Relaxed structures: InLu on amorphous Al2O3

The learned potential PET-MAD made the oxide and the electrode by melting and quenching. DFT then relaxed the atoms toward forces of 0.1 eV/Å.

A periodic stack of oxide and electrode (Al58In22Lu22O87), relaxed in r2SCAN:
189
Lattice="10.5 0 0 0 10.5 0 0 0 26.9354" pbc="T T T"
Al 2.606 6.131 0.078
O 5.926 3.496 0.323
O 3.242 4.377 0.445
O 8.755 4.796 0.442
Al 0.176 0.78 0.499
O 6.053 5.951 0.466
O 3.787 1.544 0.725
Al 5.573 1.827 0.703
O 1.492 10.065 0.786
Al 3.315 10.301 0.779
O 0.878 6.146 0.928
Al 2.619 2.854 1.021
Al 5.5 7.635 0.969
Al 0.828 8.061 0.961
Al 7.069 4.635 1.144
O 3.791 6.982 1.273
O 9.528 8.323 1.266
Al 9.937 5.432 1.616
O 4.715 9.57 1.59
O 10.179 1.384 2.116
O 6.013 1.438 2.384
O 6.478 7.804 2.428
O 7.881 9.895 2.438
O 8.76 6.298 2.642
O 1.656 8.074 2.568
O 2.188 2.723 2.748
Al 8.291 8.058 2.739
Al 6.068 10.137 2.65
O 7.27 4.04 2.775
O 0.01 4.33 2.858
Al 3.087 6.934 2.901
Al 9.027 0.509 3.207
Al 0.437 2.654 3.167
O 2.502 5.384 3.421
Al 6.484 2.625 3.83
O 8.126 1.735 4.045
Al 8.113 5.18 3.968
Al 1.028 8.788 4.041
Al 3.044 3.673 4.135
O 4.159 7.518 4.196
Al 6.04 7.691 4.188
O 10.172 9.96 4.196
O 4.831 3.52 4.278
Al 0.866 5.406 4.348
O 5.776 9.555 4.29
O 7.955 8.077 4.514
O 6.539 6.009 4.559
O 0.005 2.204 4.801
O 2.379 9.609 4.781
O 9.662 5.453 4.988
O 1.06 7.226 4.953
O 7.606 3.857 5.322
O 1.672 4.119 5.296
O 5.964 1.571 5.412
O 3.164 2.103 5.455
Al 8.837 2.485 5.613
Al 3.502 8.394 5.618
Al 2.734 0.473 5.912
Al 5.875 10.363 5.864
Al 10.158 10.463 6.035
Al 4.786 2.752 6.068
Al 6.632 5.21 6.115
Al 8.187 8.044 6.263
Al 1.01 2.792 6.413
O 4.183 9.92 6.433
O 9.9 8.716 6.54
O 1.136 0.754 6.578
O 8.834 0.955 6.609
Al 0.817 7.593 6.734
O 9.815 3.493 6.847
Al 9.53 5.231 6.774
O 7.99 6.257 6.844
O 7.077 9.371 6.761
O 5.342 4.321 6.887
O 2.469 8.089 7.082
O 0.305 6.166 7.595
Lu 7.739 0.207 8.397
Lu 3.957 8.764 8.593
In 4.826 1.422 8.856
In 2.342 3.107 8.902
Lu 4.898 5.068 8.874
Lu 1.085 6.167 9.707
In 6.779 7.75 9.92
In 9.958 8.906 9.932
In 7.136 3.039 9.988
Lu 10.337 3.106 10.788
In 8.665 5.628 10.901
Lu 2.117 0.334 11.338
In 8.599 0.668 11.329
Lu 4.188 3.054 11.468
In 3.366 7.832 11.489
Lu 5.526 10.181 11.547
Lu 5.746 5.985 12.172
In 0.506 7.903 12.528
Lu 8.079 8.143 12.755
Lu 7.418 3.077 13.057
In 1.748 3.224 13.095
Lu 10.152 1.115 13.891
Lu 2.541 6.182 14.122
In 7.19 0.169 14.345
Lu 4.056 1.33 14.417
Lu 10.033 4.799 14.387
In 2.12 9.514 14.392
Lu 5.128 8.387 14.641
In 5.159 4.149 14.765
In 7.358 6.091 15.117
Lu 9.864 8.265 15.636
In 2.366 3.572 15.973
Lu 8.104 2.593 16.238
In 0.542 0.615 16.749
In 4.311 6.071 16.808
In 1.19 6.257 16.889
In 5.522 0.195 16.982
Lu 2.969 8.801 17.347
In 8.303 10.184 17.412
In 8.773 5.224 17.672
Lu 6.728 7.556 17.82
In 2.987 1.442 17.934
Lu 5.319 3.303 18.146
Lu 0.691 3.564 18.574
O 3.13 8.587 19.539
Al 9.807 0.685 19.595
Al 0.244 6.521 19.911
O 6.194 7.328 19.907
O 0.173 9.622 20.042
O 10.392 2.315 20.094
O 1.291 5.051 20.093
O 5.591 3.217 20.337
Al 4.461 7.668 20.329
Al 1.759 9.141 20.566
O 4.032 5.893 20.709
O 9.216 7.259 20.661
O 8.712 0.257 20.94
Al 7.485 6.95 21.1
Al 5.331 4.763 21.158
O 1.374 7.486 21.202
Al 9.252 9.064 21.23
Al 2.552 4.882 21.33
Al 0.176 2.955 21.72
O 4.732 8.857 21.655
O 6.489 0.624 21.804
O 1.969 3.215 21.835
Al 5.604 2.128 21.879
O 6.733 5.535 21.996
O 7.583 8.451 22.043
O 2.079 10.194 22.001
O 10.089 4.508 22.202
Al 6.273 9.524 22.447
Al 8.161 1.177 22.481
O 4.395 3.926 22.471
O 4.147 1.251 22.613
O 9.994 1.626 22.71
O 7.084 2.836 22.766
O 10.105 9.317 22.752
Al 3.73 9.874 22.777
O 2.622 5.707 22.949
Al 1.799 7.243 22.902
Al 2.987 2.47 23.073
Al 0.677 0.258 23.195
Al 6.993 4.456 23.519
Al 10.109 5.269 23.708
O 2.838 8.451 23.706
O 0.295 6.911 23.804
O 5.29 9.655 23.937
O 7.947 0.305 24.029
O 1.683 1.549 24.01
Al 3.868 4.941 24.055
Al 10.046 8.497 24.3
O 8.444 5.032 24.382
O 3.002 3.475 24.601
O 5.614 4.673 24.663
O 0.795 9.729 24.823
O 0.254 4.209 25.081
Al 1.439 2.868 25.19
Al 2.321 8.973 25.312
O 8.927 8.057 25.467
Al 7.977 1.006 25.595
O 3.712 5.943 25.582
Al 5.517 9.802 25.661
O 8.541 2.558 25.845
Al 9.084 4.122 25.784
O 3.738 9.765 26.06
O 6.273 0.813 26.318
Al 4.967 4.853 26.423
O 1.855 7.753 26.449
O 9.12 0.101 26.722
O 6.524 8.681 26.712
Al 8.432 8.903 26.843
O 1.218 2.239 26.878

A periodic stack of oxide and electrode (Al58In22Lu22O87), relaxed in r2SCAN:
189
Lattice="10.5 0 0 0 10.5 0 0 0 26.8993" pbc="T T T"
O 5.194 2.434 0.002
O 0.224 7.363 0.036
O 7.34 4.154 0.294
Al 6.28 8.551 0.263
O 6.336 10.265 0.259
O 0.905 1.658 0.515
Al 1.232 3.42 0.548
Al 5.648 4.121 0.519
O 8.001 8.084 0.699
Al 2.944 5.462 0.802
Al 6.223 1.28 0.994
O 0.9 9.623 1.114
O 4.938 8.051 1.24
Al 8.474 3.467 1.366
O 10.226 3.96 1.371
O 2.765 3.745 1.516
O 7.925 1.741 1.608
Al 0.785 7.908 1.77
O 2.117 6.62 1.893
Al 1.234 0.646 1.967
O 5.397 4.137 2.36
Al 8.169 7.776 2.445
O 5.205 1.478 2.462
O 9.754 6.936 2.46
O 2.776 1.053 2.645
Al 3.899 2.858 2.612
Al 10.029 5.178 2.729
Al 8.589 0.678 2.904
O 8.354 4.503 2.859
O 6.707 6.812 2.86
Al 5.079 7.645 2.898
O 10.383 0.849 3.086
O 8.052 9.441 3.165
Al 4.221 0.237 3.262
Al 6.7 5.058 3.265
O 1.238 8.242 3.614
Al 2.158 6.627 3.723
O 0.997 5.047 3.754
O 4.045 6.524 3.826
O 4.836 9.158 3.799
O 3.257 3.217 4.318
O 8.342 1.481 4.437
O 4.349 0.723 4.932
Al 10.339 1.004 4.923
Al 1.584 3.768 4.901
O 6.826 5.056 5.012
Al 8.011 9.234 5.049
Al 0.668 8.966 5.199
O 7.991 7.551 5.267
O 9.617 9.895 5.26
O 0.232 2.671 5.359
O 2.275 6.629 5.506
O 1.424 0.088 5.578
Al 4.159 2.29 5.606
Al 4.02 6.506 5.683
Al 4.949 9.646 5.689
Al 7.302 1.528 5.843
O 6.73 10.27 5.791
O 5.877 2.663 6.026
Al 8.063 6.032 6.052
O 9.646 5.236 6.237
O 4.885 7.893 6.292
O 0.221 7.813 6.405
Al 6.046 4.399 6.457
O 1.524 4.464 6.516
O 4.394 4.977 6.562
Al 0.857 6.177 6.62
O 3.052 2.207 6.933
Al 9.925 3.505 6.868
O 8.475 2.222 7.012
Al 2.365 0.517 7.127
O 3.88 10.046 7.136
O 7.154 5.322 7.464
Lu 2.91 4.056 8.107
Lu 4.439 8.467 8.439
In 10.051 8.651 8.421
Lu 8.562 1.596 9.12
In 1.793 6.978 9.226
In 0.986 0.512 9.493
In 7.358 8.751 9.476
In 0.141 3.897 9.551
Lu 7.308 5.505 9.602
In 3.579 2.232 10.901
In 6.517 2.957 11.109
In 5.587 10.492 11.101
In 4.746 6.934 11.261
Lu 10.298 7.8 11.339
Lu 2.297 5.032 11.383
Lu 2.81 9.398 11.592
Lu 0.637 2.008 12.105
In 9.442 4.943 12.063
In 7.481 7.316 12.101
Lu 8.315 10.398 12.378
Lu 5.854 4.957 13.502
In 8.466 2.682 13.664
In 0.436 9.521 13.734
Lu 5.303 1.633 13.806
In 2.738 3.527 13.87
Lu 5.596 8.633 14.123
Lu 2.497 7.008 14.178
Lu 8.746 7.548 14.88
In 3.031 10.105 14.857
Lu 0.059 4.712 14.965
In 7.794 10.431 15.43
Lu 0.507 1.571 15.522
In 6.17 6.295 16.27
Lu 7.579 3.463 16.459
Lu 3.972 3.771 16.549
In 5.411 0.833 16.794
Lu 0.578 8.957 16.906
In 1.901 6.074 16.974
Lu 3.991 8.216 17.379
In 2.627 0.783 17.576
In 9.375 6.15 17.616
In 8.939 0.956 17.814
Lu 0.493 3.536 18.547
Lu 7.601 8.822 18.507
Al 7.903 3.725 19.526
O 3.999 7.773 19.549
Al 2.591 6.551 19.773
O 1.825 4.871 19.895
O 6.13 9.852 19.924
O 9.479 3.058 20.055
O 1.264 7.627 20.34
O 6.5 2.621 20.434
Al 9.236 6.59 20.428
O 1.321 2.27 20.576
O 8.634 8.311 20.574
Al 4.668 9.061 20.568
Al 6.786 0.838 20.714
O 8.011 5.252 20.738
O 3.197 10.154 20.669
Al 1.626 9.266 20.787
O 0.297 10.42 20.817
O 3.663 2.725 20.902
Al 10.099 1.722 21.031
Al 2.185 3.765 21.142
O 8.478 0.737 21.198
Al 2.693 1.253 21.181
Al 5.198 3.325 21.417
Al 9.282 9.685 21.448
O 5.341 5.087 21.52
O 2.965 6.366 21.743
O 10.122 6.442 22.075
Al 7.03 5.088 22.163
O 4.965 8.396 22.203
O 5.948 0.622 22.301
Al 1.372 7.049 22.295
Al 4.638 6.545 22.452
O 1.587 8.794 22.529
O 10.257 2.36 22.725
O 2.128 0.912 22.837
O 7.322 3.473 22.868
O 2.126 3.79 22.92
O 6.665 6.487 23.136
O 4.912 3.077 23.206
O 9.7 9.818 23.199
Al 6.247 1.895 23.586
Al 8.86 2.983 23.613
Al 5.399 9.734 23.581
Al 0.995 10.097 23.607
Al 1.373 2.287 23.732
Al 9.853 6.024 23.809
Al 3.593 3.987 23.953
O 4.174 5.716 24.106
O 1.038 6.507 24.116
O 7.125 9.28 24.109
O 7.944 1.542 24.305
O 9.457 4.445 24.311
Al 7.208 7.525 24.389
Al 8.552 10.374 24.45
O 5.178 0.81 24.597
O 4.382 8.653 24.7
O 0.577 1.11 24.804
O 8.893 7.226 24.838
O 2.93 2.749 25.078
O 1.412 9.293 25.175
Al 4.524 6.75 25.553
Al 4.052 1.498 25.772
Al 1.356 6.586 25.818
O 6.205 7.306 25.824
Al 3.063 9.101 25.752
O 9.415 9.88 25.959
O 2.927 7.3 26.246
Al 0.688 0.112 26.286
Al 9.278 8.148 26.354
O 3.154 0.182 26.477
O 1.637 4.963 26.542
O 4.509 5.348 26.845

A periodic stack of oxide and electrode (Al58In22Lu22O87), relaxed in r2SCAN:
189
Lattice="10.5 0 0 0 10.5 0 0 0 27.1804" pbc="T T T"
O 7.992 10.036 0.106
Al 3.726 1.65 0.185
O 4.609 3.176 0.151
O 5.709 7.904 0.326
Al 9.364 5.639 0.384
Al 2.11 5.977 0.462
O 5.123 0.358 0.596
Al 6.186 3.611 0.733
O 8.791 3.936 0.667
Al 4.5 9.199 0.663
Al 9.873 10.028 0.651
O 8.219 6.759 0.901
Al 6.821 0.469 1.013
O 9.885 1.235 1.006
O 0.462 5.511 1.038
O 1.196 9.962 1.027
O 7.14 2.179 1.116
O 2.437 7.549 1.287
Al 6.622 6.783 1.44
Al 1.246 1.294 1.539
O 5.784 5.167 1.645
Al 8.971 2.51 1.82
O 3.1 1.687 2.049
O 2.619 4.975 2.102
O 9.577 9.023 2.063
O 4.126 9.262 2.438
O 0.41 2.915 2.498
Al 0.895 4.648 2.563
O 6.911 10.122 2.644
Al 4.263 5.136 2.676
Al 3.011 7.923 2.863
O 6.943 7.504 3.082
Al 8.144 8.837 3.051
O 0.846 0.563 3.339
O 4.329 6.79 3.321
Al 0.299 9.398 3.347
O 8.342 2.154 3.415
Al 5.306 10.058 3.483
Al 3.751 2.334 3.564
O 4.639 3.9 3.873
O 1.617 8.29 3.865
O 5.218 1.262 3.962
O 0.013 5.075 3.964
Al 0.662 2.108 4.154
Al 7.01 1.752 4.438
Al 5.707 7.271 4.361
O 9.31 9.035 4.406
O 2.295 2.845 4.531
O 5.437 8.957 4.866
O 2.461 6.019 5.275
O 6.037 5.964 5.432
O 6.742 3.084 5.537
Al 5.423 4.29 5.633
Al 10.164 5.315 5.641
Al 1.659 7.519 5.577
O 7.482 0.53 5.7
O 10.323 1.864 5.662
Al 2.426 4.339 5.695
O 10.458 7.047 5.973
Al 9.342 8.398 6.057
Al 9.054 0.906 6.415
O 0.813 4.146 6.445
O 8.57 5.074 6.373
O 7.699 7.92 6.425
O 3.928 3.996 6.543
O 1.863 8.916 6.537
Lu 6.268 9.482 6.835
Al 7.765 3.603 6.944
O 9.784 9.886 6.931
Al 7.093 6.24 7.055
Al 0.435 2.637 7.382
O 6.346 4.521 7.486
O 8.867 2.316 7.616
O 1.423 1.161 7.719
Al 1.022 9.9 7.665
In 4.623 7.56 8.454
Lu 4.477 4.481 8.636
In 1.285 4.154 9.671
In 9.286 5.495 9.663
Lu 2.049 1.315 9.845
Lu 7.497 7.871 9.883
Lu 9.065 2.228 10.198
In 10.431 9.73 10.203
In 5.447 2.029 10.324
Lu 2.099 6.992 10.404
Lu 4.644 9.566 10.739
In 5.108 6.476 11.183
In 7.095 4.413 11.35
In 7.337 10.496 11.486
In 9.848 7.448 11.847
Lu 3.451 4.02 11.948
Lu 0.08 4.503 12.548
In 2.072 9.353 12.456
In 4.44 1.444 13.161
Lu 9.776 10.251 13.213
In 1.475 1.852 13.286
Lu 7.326 6.965 13.457
Lu 7.558 2.417 13.617
Lu 3.539 6.922 13.765
In 5.321 9.366 13.959
In 5.421 4.632 14.744
Lu 0.308 7.301 14.666
Lu 2.241 4.229 15.238
In 9.291 4.753 15.215
In 7.72 9.986 15.368
Lu 2.38 10.18 15.502
Lu 9.974 1.799 15.998
Lu 5.304 1.605 16.212
In 2.654 7.194 16.685
In 10.133 9.326 16.799
In 5.303 8.75 17.076
Lu 7.979 6.728 17.178
In 7.556 3.475 17.367
In 2.578 2.255 17.554
Lu 4.45 4.849 17.81
Lu 7.663 0.238 18.379
O 9.147 6.36 19.04
In 4.601 0.749 19.109
Lu 0.659 0.602 19.254
Al 9.775 4.683 19.34
Al 9.296 8.111 19.327
O 1.023 4.952 19.7
O 10.406 2.752 19.782
O 3.81 5.015 19.838
O 0.232 9.01 19.946
Al 1.644 3.163 20.221
O 8.85 0.686 20.345
O 8.576 4.09 20.809
Al 2.263 5.698 20.802
O 6.45 6.176 20.774
O 1.74 1.397 20.95
Al 9.123 2.383 20.896
O 8.327 8.379 20.919
Al 4.893 5.424 21.14
Al 1.061 8.651 21.432
O 2.675 9.273 21.503
Al 3.272 0.688 21.647
Al 8.903 9.902 21.612
Al 7.394 4.965 21.728
O 3.735 6.605 21.739
O 1.128 6.891 21.704
Al 7.024 7.543 21.747
O 2.076 4.144 21.756
O 5.852 4.121 22.126
O 5.707 8.475 22.389
Al 3.872 8.293 22.451
O 10.434 9.578 22.495
O 9.305 2.127 22.644
O 3.671 2.268 22.561
O 7.609 10.337 22.704
O 7.785 6.298 22.892
O 4.155 10.309 23.114
Al 5.2 2.786 23.239
Al 0.781 6.185 23.302
Al 5.928 10.109 23.337
Al 2.687 3.697 23.395
O 10.012 4.955 23.464
Al 8.171 1.247 23.833
O 6.381 1.591 23.79
Al 10.14 3.239 23.818
O 2.228 5.459 23.983
O 10.289 7.513 24.078
O 3.233 8.112 24.125
O 1.313 2.741 24.264
Al 0.091 9.387 24.311
O 4.275 3.78 24.391
Al 8.844 6.457 24.362
O 9.064 10.387 24.705
O 1.555 10.288 24.775
Al 3.604 9.833 24.878
O 8.832 2.684 24.964
O 5.58 9.378 25.001
Al 3.073 6.576 25.132
O 4.982 6.353 25.23
O 7.715 7.72 25.24
Al 1.916 1.436 25.377
O 3.646 1.079 25.564
Al 5.945 7.75 25.622
O 9.056 5.408 25.808
Al 4.739 4.554 25.905
Al 8.485 9.175 25.862
Al 8.256 3.855 26.105
O 1.666 7.091 26.197
O 6.557 4.229 26.266
O 10.215 8.966 26.386
O 3.264 5.283 26.546
O 3.31 9.176 26.591
O 1.863 1.867 27.093
Al 1.67 8.627 27.095
